Relaxed structures from a DFT study of Al on Si's site in Si2N2O (Cmc21)

They can include metastable forms and reference structures, such as a clean host or a free molecule. Learned potentials proposed many of the starting structures, and made any amorphous part.

A periodic cell (AlN64O32Si63, net moment 1 μB), relaxed in HSE06:
160
Lattice="4.4423 8.2515 -9.7118 -4.4423 -8.2515 -9.7118 -13.327 -2.7505 0" pbc="T T T"
N -1.941 -0.683 -18.672
Si -11.755 -3.573 -16.999
Si -10.451 -0.822 -16.997
Si -7.305 -0.837 -16.989
Si -1.576 -0.826 -16.998
O -13.329 -3.881 -16.756
O -8.877 -1.148 -16.77
N -11.379 -2.06 -16.253
N -6.38 -2.073 -16.24
N -2.493 -2.072 -16.243
N -6.938 0.669 -16.217
N -1.974 0.676 -16.241
Si -10.465 -4.673 -14.577
Si -7.323 -4.671 -14.566
Si -11.768 -1.916 -14.582
Si -6.01 -1.928 -14.564
Si -2.865 -1.921 -14.571
Si -10.459 0.824 -14.562
Si -1.583 0.832 -14.574
Si -7.32 0.819 -14.543
O -0.012 1.169 -14.352
O -8.893 -4.34 -14.338
O -4.439 -1.607 -14.33
O -8.888 1.14 -14.31
N -10.81 -6.205 -13.853
N -11.406 -3.426 -13.847
N -6.39 -3.433 -13.813
N -2.48 -3.424 -13.812
N -10.841 -0.682 -13.812
N -6.932 -0.688 -13.805
N -1.953 -0.673 -13.816
N -6.396 2.073 -13.81
N -2.509 2.072 -13.817
Si -10.448 -6.311 -12.173
Si -11.754 -3.584 -12.167
Si -7.312 -6.328 -12.134
Si -6.003 -3.583 -12.143
Si -2.858 -3.57 -12.142
Si -10.462 -0.839 -12.137
Si -7.312 -0.84 -12.132
Si -1.573 -0.82 -12.144
Si -6.023 1.921 -12.136
Si -2.881 1.923 -12.145
Si -1.57 4.663 -12.148
Si 1.576 4.668 -12.141
O -8.882 -6.663 -11.896
O -13.332 -3.877 -11.912
O -4.428 -3.892 -11.911
O -8.885 -1.156 -11.905
O -4.452 1.609 -11.902
O 0.002 4.35 -11.906
N -10.818 -4.815 -11.495
N -15.267 -7.565 -11.378
N -11.362 -7.578 -11.394
N -6.907 -4.828 -11.383
N -11.383 -2.077 -11.381
N -6.375 -2.075 -11.383
N -2.478 -2.07 -11.38
N -10.829 0.676 -11.385
N -6.94 0.674 -11.386
N -1.973 0.677 -11.385
N -6.397 3.428 -11.382
N -2.496 3.428 -11.386
N 1.951 6.177 -11.387
Si -11.795 -7.483 -9.751
Al -10.385 -4.548 -9.762
Si -16.179 -10.177 -9.713
Si -14.915 -7.413 -9.707
Si -5.991 -7.433 -9.72
Si -7.24 -4.662 -9.7
Si -11.797 -1.906 -9.709
Si -5.975 -1.917 -9.715
Si -2.85 -1.904 -9.71
Si -10.456 0.823 -9.712
Si -7.311 0.818 -9.712
Si -1.584 0.844 -9.717
Si -6.015 3.574 -9.712
Si -2.878 3.576 -9.715
Si -1.558 6.309 -9.721
Si 1.582 6.326 -9.715
O -13.328 -7.089 -9.461
O -4.421 -7.114 -9.483
O -4.413 -1.541 -9.487
O -8.882 1.136 -9.47
O -0.032 1.244 -9.516
O -4.446 3.911 -9.481
O 0.006 6.646 -9.474
O -8.755 -4.323 -9.371
N -15.264 -8.925 -8.958
N -11.365 -8.941 -8.959
N -6.878 -6.183 -8.958
N -6.271 -3.437 -8.965
N -10.847 -0.674 -8.953
N -6.93 -0.693 -8.965
N -1.912 -0.673 -8.951
N -6.388 2.064 -8.962
N -2.525 2.068 -8.955
N -6.93 4.82 -8.956
N -1.946 4.814 -8.957
N 1.954 4.821 -8.957
N -10.892 -6.211 -8.924
N -11.477 -3.38 -8.916
N -2.499 -3.42 -8.948
Si -7.3 -6.323 -7.308
Si -5.986 -3.583 -7.282
Si -2.863 -3.572 -7.272
Si -11.783 -3.546 -7.268
Si -10.459 -0.83 -7.285
Si -7.315 -0.841 -7.297
Si -1.571 -0.816 -7.27
Si -6.022 1.92 -7.287
Si -2.884 1.927 -7.281
Si -1.568 4.666 -7.284
Si 1.578 4.67 -7.286
Si -10.468 -6.328 -7.217
O -8.893 -6.653 -7.133
O -8.886 -1.158 -7.055
O -13.341 -3.89 -6.964
O -4.423 -3.911 -6.991
O -4.452 1.604 -7.033
O 0.004 4.35 -7.048
N -15.253 -7.564 -6.529
N -10.857 -4.816 -6.522
N -6.935 -4.822 -6.538
N -11.378 -2.056 -6.5
N -6.385 -2.077 -6.535
N -2.503 -2.06 -6.527
N -10.826 0.682 -6.527
N -6.946 0.669 -6.547
N -1.955 0.691 -6.523
N -6.397 3.43 -6.539
N -2.5 3.434 -6.528
Si -7.318 -4.674 -4.867
Si -6.012 -1.931 -4.864
Si -2.872 -1.921 -4.854
Si -10.449 0.831 -4.857
Si -7.308 0.818 -4.876
Si -1.578 0.835 -4.851
Si -10.47 -4.664 -4.848
Si -11.76 -1.909 -4.838
O -8.893 -4.355 -4.635
O -4.444 -1.609 -4.611
O -8.877 1.141 -4.616
O -0.006 1.156 -4.599
N -11.382 -3.422 -4.09
N -6.395 -3.436 -4.105
N -2.492 -3.429 -4.101
N -10.832 -0.67 -4.088
N -6.938 -0.69 -4.113
N -1.951 -0.678 -4.1
N -2.505 2.074 -4.098
Si -11.755 -3.576 -2.421
Si -10.448 -0.822 -2.423
Si -7.3 -0.837 -2.445
Si -1.572 -0.828 -2.431
O -13.327 -3.893 -2.184
O -8.873 -1.134 -2.179
N -11.361 -2.071 -1.67
N -6.386 -2.078 -1.678
N -1.943 0.676 -1.674

A periodic cell (AlN64O32Si63, charge +1, net moment 2 μB), relaxed in HSE06:
160
Lattice="4.4423 8.2515 -9.7118 -4.4423 -8.2515 -9.7118 -13.327 -2.7505 0" pbc="T T T"
N -1.935 -0.669 -18.692
Si -11.761 -3.583 -16.996
Si -10.45 -0.843 -16.974
Si -7.31 -0.829 -16.993
Si -1.565 -0.81 -17.029
O -13.335 -3.899 -16.75
O -8.877 -1.159 -16.735
N -2.518 -2.043 -16.287
N -11.383 -2.082 -16.228
N -6.379 -2.07 -16.241
N -6.935 0.681 -16.24
N -1.949 0.684 -16.25
Si -10.476 -4.681 -14.571
Si -7.343 -4.679 -14.577
Si -11.756 -1.929 -14.561
Si -6.051 -1.937 -14.564
Si -2.895 -1.865 -14.64
Si -10.455 0.826 -14.561
Si -7.312 0.834 -14.571
Si -1.571 0.851 -14.59
O -8.911 -4.361 -14.343
O -4.451 -1.687 -14.303
O -8.884 1.14 -14.32
O -0.006 1.128 -14.311
N -2.423 -3.403 -13.892
N -10.848 -6.179 -13.802
N -11.391 -3.439 -13.806
N -6.459 -3.424 -13.815
N -10.846 -0.681 -13.811
N -6.926 -0.669 -13.811
N -1.965 -0.68 -13.817
N -6.395 2.079 -13.813
N -2.499 2.072 -13.816
Si -1.529 -0.757 -12.159
Si -10.476 -6.345 -12.131
Si -7.354 -6.338 -12.142
Al -2.935 -3.699 -12.103
Si -11.734 -3.587 -12.134
Si -6.108 -3.593 -12.141
Si -10.468 -0.826 -12.143
Si -7.329 -0.818 -12.145
Si -6.026 1.928 -12.142
Si -2.89 1.949 -12.147
Si -1.561 4.675 -12.141
Si 1.573 4.675 -12.144
O -8.916 -6.71 -11.905
O -4.574 -3.959 -11.911
O -13.327 -3.913 -11.897
O -8.898 -1.143 -11.913
O -4.45 1.603 -11.904
O 0.005 4.338 -11.904
N -11.421 -7.578 -11.379
N -10.829 -4.83 -11.373
N -7.051 -4.818 -11.388
N -11.387 -2.076 -11.387
N -6.435 -2.072 -11.389
N -10.834 0.68 -11.388
N -6.942 0.683 -11.386
N -1.966 0.693 -11.383
N -6.394 3.433 -11.384
N -2.498 3.439 -11.384
N 1.945 6.186 -11.393
N -15.154 -7.621 -11.335
N -2.434 -2.032 -11.344
Si -16.198 -10.172 -9.706
Si -14.855 -7.455 -9.675
Si -11.746 -7.433 -9.694
Si -6.012 -7.406 -9.729
Si -10.46 -4.675 -9.697
Si -7.342 -4.669 -9.707
Si -11.763 -1.928 -9.717
Si -6.028 -1.93 -9.733
Si -10.452 0.825 -9.722
Si -7.308 0.827 -9.713
Si -1.58 0.845 -9.698
Si -6.019 3.582 -9.712
Si -2.877 3.589 -9.711
Si -1.556 6.326 -9.707
Si 1.579 6.336 -9.724
Si -2.856 -1.916 -9.629
O -4.431 -1.601 -9.566
O -4.442 -7.086 -9.48
O -8.882 1.131 -9.465
O -0.008 1.155 -9.49
O -4.447 3.908 -9.472
O 0.012 6.648 -9.455
O -13.303 -7.104 -9.379
O -8.902 -4.33 -9.418
N -11.37 -8.942 -8.951
N -10.815 -6.189 -8.954
N -6.946 -6.177 -8.962
N -11.402 -3.434 -8.956
N -6.385 -3.433 -8.967
N -2.473 -3.437 -8.952
N -10.837 -0.686 -8.97
N -6.916 -0.679 -8.955
N -6.39 2.072 -8.959
N -2.509 2.074 -8.956
N -6.948 4.819 -8.954
N -1.937 4.816 -8.955
N 1.956 4.823 -8.97
N -15.27 -8.948 -8.927
N -1.94 -0.665 -8.93
Si -10.452 -6.329 -7.28
Si -7.318 -6.321 -7.293
Si -11.754 -3.579 -7.279
Si -6.009 -3.58 -7.294
Si -2.859 -3.589 -7.272
Si -10.454 -0.844 -7.309
Si -7.304 -0.832 -7.288
Si -1.562 -0.818 -7.253
Si -6.019 1.922 -7.289
Si -2.879 1.926 -7.281
Si -1.57 4.671 -7.282
Si 1.568 4.679 -7.312
O -4.435 -3.897 -7.06
O -8.882 -1.143 -7.051
O -8.882 -6.65 -7.028
O -13.323 -3.891 -7.019
O -4.449 1.603 -7.042
O 0.006 4.347 -7.032
N -10.825 0.679 -6.557
N -15.27 -7.58 -6.52
N -10.829 -4.818 -6.528
N -6.931 -4.82 -6.532
N -11.377 -2.066 -6.527
N -6.385 -2.075 -6.533
N -2.49 -2.073 -6.529
N -6.935 0.675 -6.529
N -1.952 0.689 -6.521
N -6.41 3.42 -6.527
N -2.5 3.432 -6.531
Si -10.457 -4.667 -4.856
Si -7.314 -4.663 -4.863
Si -11.77 -1.922 -4.857
Si -6.004 -1.928 -4.862
Si -2.865 -1.923 -4.854
Si -10.398 0.771 -4.915
Si -7.285 0.821 -4.857
Si -1.583 0.839 -4.847
O -8.884 -4.349 -4.617
O -4.436 -1.607 -4.621
O -8.871 1.149 -4.61
O -0.008 1.165 -4.616
N -11.377 -3.419 -4.099
N -6.386 -3.431 -4.101
N -2.49 -3.429 -4.101
N -10.855 -0.658 -4.091
N -6.915 -0.679 -4.102
N -1.945 -0.676 -4.104
N -2.52 2.072 -4.099
Si -11.758 -3.575 -2.425
Si -10.413 -0.854 -2.411
Si -7.295 -0.845 -2.431
Si -1.573 -0.819 -2.432
O -8.854 -1.248 -2.255
O -13.329 -3.887 -2.188
N -11.371 -2.072 -1.666
N -6.359 -2.068 -1.67
N -1.953 0.693 -1.683

A periodic cell (AlN64O32Si63, net moment 1 μB), relaxed in HSE06:
160
Lattice="4.4423 8.2515 -9.7118 -4.4423 -8.2515 -9.7118 -13.327 -2.7505 0" pbc="T T T"
N -1.938 -0.669 -18.687
Si -11.762 -3.581 -16.996
Si -10.451 -0.841 -16.978
Si -7.306 -0.835 -16.991
Si -1.576 -0.818 -17.016
O -13.334 -3.891 -16.756
O -8.878 -1.156 -16.739
N -2.517 -2.046 -16.281
N -1.946 0.69 -16.253
N -11.38 -2.08 -16.228
N -6.379 -2.073 -16.238
N -6.934 0.678 -16.24
Si -10.468 -4.681 -14.57
Si -7.323 -4.669 -14.571
Si -11.763 -1.929 -14.562
Si -6.014 -1.923 -14.562
Si -2.878 -1.94 -14.601
Si -10.456 0.825 -14.561
Si -7.312 0.828 -14.571
Si -1.584 0.837 -14.584
O -8.898 -4.359 -14.339
O -4.445 -1.588 -14.324
O -8.885 1.143 -14.324
O -0.011 1.134 -14.319
N -2.509 -3.436 -13.923
N -10.849 -6.181 -13.808
N -11.386 -3.436 -13.806
N -6.419 -3.423 -13.811
N -10.85 -0.68 -13.809
N -6.942 -0.676 -13.814
N -1.964 -0.674 -13.822
N -6.393 2.074 -13.815
N -2.498 2.078 -13.818
Al -2.942 -3.703 -12.19
Si -1.532 -0.769 -12.179
Si -10.477 -6.347 -12.138
Si -7.351 -6.334 -12.143
Si -11.739 -3.589 -12.135
Si -6.087 -3.589 -12.128
Si -10.474 -0.825 -12.14
Si -7.335 -0.819 -12.148
Si -6.024 1.926 -12.143
Si -2.884 1.942 -12.149
Si -1.564 4.676 -12.143
Si 1.574 4.678 -12.14
O -8.914 -6.71 -11.914
O -13.326 -3.913 -11.889
O -8.905 -1.137 -11.911
O -4.448 1.606 -11.902
O 0.004 4.341 -11.909
O -4.571 -3.928 -11.799
N -11.415 -7.578 -11.379
N -10.827 -4.832 -11.376
N -7.055 -4.814 -11.393
N -11.389 -2.077 -11.386
N -6.449 -2.068 -11.386
N -2.435 -2.04 -11.352
N -10.839 0.681 -11.384
N -6.943 0.683 -11.388
N -1.961 0.689 -11.386
N -6.395 3.43 -11.385
N -2.496 3.437 -11.385
N 1.946 6.187 -11.39
N -15.176 -7.622 -11.344
Si -16.194 -10.172 -9.713
Si -14.871 -7.456 -9.696
Si -11.755 -7.436 -9.698
Si -6.012 -7.41 -9.725
Si -10.463 -4.679 -9.7
Si -7.341 -4.669 -9.71
Si -11.76 -1.928 -9.713
Si -6.027 -1.929 -9.736
Si -10.456 0.823 -9.715
Si -7.308 0.826 -9.714
Si -1.579 0.837 -9.705
Si -6.02 3.581 -9.714
Si -2.874 3.586 -9.712
Si -1.558 6.325 -9.709
Si 1.58 6.332 -9.715
Si -2.859 -1.924 -9.645
O -4.433 -1.599 -9.562
O -4.44 -7.093 -9.483
O -8.882 1.13 -9.472
O -0.008 1.149 -9.486
O -4.446 3.902 -9.476
O 0.01 6.648 -9.461
O -13.312 -7.112 -9.392
O -8.903 -4.34 -9.419
N -11.371 -8.943 -8.951
N -10.824 -6.191 -8.955
N -6.942 -6.174 -8.963
N -11.4 -3.438 -8.957
N -6.391 -3.429 -8.965
N -10.832 -0.691 -8.969
N -6.911 -0.676 -8.957
N -6.391 2.072 -8.959
N -2.504 2.073 -8.957
N -6.943 4.819 -8.954
N -1.942 4.818 -8.956
N 1.955 4.822 -8.967
N -15.275 -8.946 -8.928
N -2.47 -3.435 -8.95
N -1.946 -0.669 -8.933
Si -10.455 -6.33 -7.282
Si -7.314 -6.321 -7.292
Si -11.752 -3.574 -7.278
Si -6.009 -3.578 -7.295
Si -2.857 -3.587 -7.275
Si -10.444 -0.834 -7.298
Si -7.301 -0.832 -7.29
Si -1.564 -0.819 -7.259
Si -6.019 1.921 -7.287
Si -2.874 1.928 -7.28
Si -1.561 4.671 -7.282
Si 1.581 4.673 -7.293
O -4.434 -3.896 -7.062
O -8.872 -1.168 -7.068
O 0.009 4.34 -7.054
O -8.882 -6.642 -7.039
O -13.324 -3.89 -7.026
O -4.445 1.607 -7.046
N -10.805 0.676 -6.563
N -15.272 -7.58 -6.518
N -10.834 -4.822 -6.529
N -6.932 -4.816 -6.533
N -11.371 -2.068 -6.528
N -6.375 -2.072 -6.533
N -2.488 -2.073 -6.526
N -6.932 0.673 -6.532
N -1.952 0.688 -6.521
N -6.404 3.424 -6.528
N -2.494 3.433 -6.529
Si -10.46 -4.668 -4.857
Si -7.314 -4.663 -4.864
Si -11.749 -1.912 -4.853
Si -6.003 -1.922 -4.861
Si -2.861 -1.921 -4.852
Si -10.457 0.833 -4.883
Si -7.311 0.82 -4.861
Si -1.572 0.84 -4.848
O -8.886 -4.349 -4.622
O -4.432 -1.609 -4.618
O -8.879 1.127 -4.627
O 0.001 1.157 -4.621
N -11.382 -3.427 -4.102
N -6.388 -3.428 -4.102
N -2.487 -3.428 -4.098
N -10.828 -0.673 -4.097
N -6.912 -0.677 -4.101
N -1.944 -0.674 -4.102
N -2.509 2.075 -4.099
Si -11.755 -3.573 -2.428
Si -10.414 -0.845 -2.425
Si -7.3 -0.844 -2.433
Si -1.573 -0.818 -2.429
O -13.329 -3.887 -2.186
O -8.852 -1.244 -2.232
N -11.364 -2.076 -1.669
N -6.359 -2.068 -1.671
N -1.954 0.693 -1.681

A periodic cell (AlN64O32Si63, charge -1), relaxed in HSE06:
160
Lattice="4.4423 8.2515 -9.7118 -4.4423 -8.2515 -9.7118 -13.327 -2.7505 0" pbc="T T T"
N -1.955 -0.678 -18.672
Si -11.759 -3.573 -16.998
Si -10.452 -0.825 -16.999
Si -7.312 -0.833 -17
Si -1.579 -0.822 -17.001
O -13.333 -3.892 -16.765
O -8.885 -1.158 -16.75
N -11.388 -2.06 -16.252
N -6.391 -2.08 -16.242
N -2.494 -2.071 -16.244
N -6.925 0.661 -16.227
N -1.957 0.681 -16.246
Si -10.467 -4.676 -14.57
Si -7.32 -4.673 -14.568
Si -11.764 -1.918 -14.578
Si -6.015 -1.928 -14.571
Si -2.867 -1.922 -14.572
Si -10.448 0.825 -14.566
Si -7.305 0.819 -14.568
Si -1.579 0.832 -14.577
O -8.891 -4.346 -14.345
O -4.441 -1.614 -14.333
O -8.878 1.137 -14.317
O -0.009 1.165 -14.343
N -10.814 -6.206 -13.85
N -11.399 -3.425 -13.842
N -6.393 -3.433 -13.813
N -2.481 -3.426 -13.814
N -10.838 -0.679 -13.815
N -6.928 -0.686 -13.806
N -1.954 -0.674 -13.819
N -6.396 2.072 -13.812
N -2.503 2.072 -13.818
Si -10.46 -6.318 -12.157
Si -11.741 -3.586 -12.154
Si -7.318 -6.325 -12.135
Si -6.008 -3.583 -12.141
Si -2.858 -3.575 -12.142
Si -10.462 -0.835 -12.138
Si -7.309 -0.836 -12.137
Si -1.567 -0.821 -12.147
Si -6.024 1.924 -12.144
Si -2.879 1.922 -12.147
Si -1.573 4.668 -12.146
Si 1.576 4.672 -12.144
O -8.883 -6.667 -11.92
O -13.328 -3.87 -11.919
O -4.43 -3.887 -11.915
O -8.884 -1.145 -11.908
O -4.451 1.614 -11.904
O 0.002 4.351 -11.913
N -10.815 -4.816 -11.488
N -15.275 -7.573 -11.383
N -11.373 -7.579 -11.393
N -6.909 -4.828 -11.381
N -11.387 -2.066 -11.387
N -6.377 -2.073 -11.383
N -2.473 -2.073 -11.385
N -10.827 0.684 -11.388
N -6.934 0.675 -11.385
N -1.974 0.675 -11.387
N -6.402 3.428 -11.382
N -2.494 3.425 -11.387
N 1.945 6.181 -11.387
Si -16.195 -10.174 -9.713
Si -14.89 -7.422 -9.713
Si -11.734 -7.428 -9.707
Si -6.016 -7.42 -9.713
Al -10.415 -4.633 -9.714
Si -7.275 -4.647 -9.698
Si -11.787 -1.912 -9.708
Si -5.973 -1.921 -9.715
Si -2.841 -1.91 -9.713
Si -10.456 0.828 -9.714
Si -7.308 0.818 -9.714
Si -1.576 0.844 -9.721
Si -6.019 3.576 -9.713
Si -2.877 3.573 -9.716
Si -1.582 6.317 -9.716
Si 1.567 6.33 -9.715
O -13.322 -7.122 -9.484
O -4.439 -7.113 -9.478
O -4.407 -1.547 -9.492
O -8.879 1.14 -9.474
O -0.027 1.255 -9.525
O -4.448 3.906 -9.484
O -0.007 6.637 -9.477
O -8.773 -4.243 -9.402
N -11.406 -8.968 -8.965
N -15.278 -8.928 -8.957
N -6.918 -6.177 -8.954
N -6.268 -3.44 -8.966
N -2.489 -3.425 -8.955
N -10.846 -0.664 -8.956
N -6.923 -0.691 -8.964
N -1.907 -0.674 -8.955
N -6.39 2.067 -8.959
N -2.528 2.062 -8.958
N -6.937 4.821 -8.958
N -1.943 4.803 -8.96
N 1.955 4.828 -8.958
N -10.816 -6.251 -8.937
N -11.481 -3.372 -8.926
Si -10.464 -6.334 -7.299
Si -7.321 -6.319 -7.291
Si -11.773 -3.562 -7.286
Si -5.98 -3.581 -7.284
Si -2.854 -3.573 -7.28
Si -10.462 -0.835 -7.291
Si -7.313 -0.84 -7.296
Si -1.563 -0.817 -7.273
Si -6.025 1.922 -7.284
Si -2.884 1.924 -7.283
Si -1.571 4.666 -7.287
Si 1.577 4.671 -7.288
O -8.885 -1.152 -7.059
O -8.883 -6.628 -7.006
O -13.339 -3.882 -6.958
O -4.415 -3.903 -6.998
O -4.454 1.606 -7.035
O 0.004 4.351 -7.049
N -15.253 -7.565 -6.531
N -10.853 -4.822 -6.532
N -6.918 -4.817 -6.533
N -11.377 -2.06 -6.507
N -6.382 -2.075 -6.534
N -2.498 -2.061 -6.531
N -10.827 0.681 -6.53
N -6.946 0.67 -6.544
N -1.959 0.688 -6.525
N -6.399 3.432 -6.536
N -2.496 3.429 -6.529
Si -10.465 -4.674 -4.872
Si -7.317 -4.673 -4.869
Si -6.017 -1.93 -4.86
Si -2.87 -1.922 -4.858
Si -10.453 0.826 -4.859
Si -7.308 0.816 -4.869
Si -1.577 0.833 -4.853
Si -11.757 -1.92 -4.849
O -8.889 -4.355 -4.63
O -4.444 -1.614 -4.615
O -8.88 1.136 -4.622
O -0.005 1.146 -4.605
N -11.375 -3.429 -4.095
N -6.394 -3.436 -4.104
N -2.485 -3.428 -4.103
N -10.84 -0.673 -4.093
N -6.941 -0.692 -4.109
N -1.956 -0.676 -4.1
N -2.497 2.076 -4.099
Si -11.757 -3.577 -2.43
Si -10.454 -0.827 -2.427
Si -7.309 -0.825 -2.431
Si -1.577 -0.824 -2.429
O -13.331 -3.895 -2.192
O -8.884 -1.155 -2.197
N -11.376 -2.072 -1.671
N -6.393 -2.08 -1.678
N -1.948 0.68 -1.673
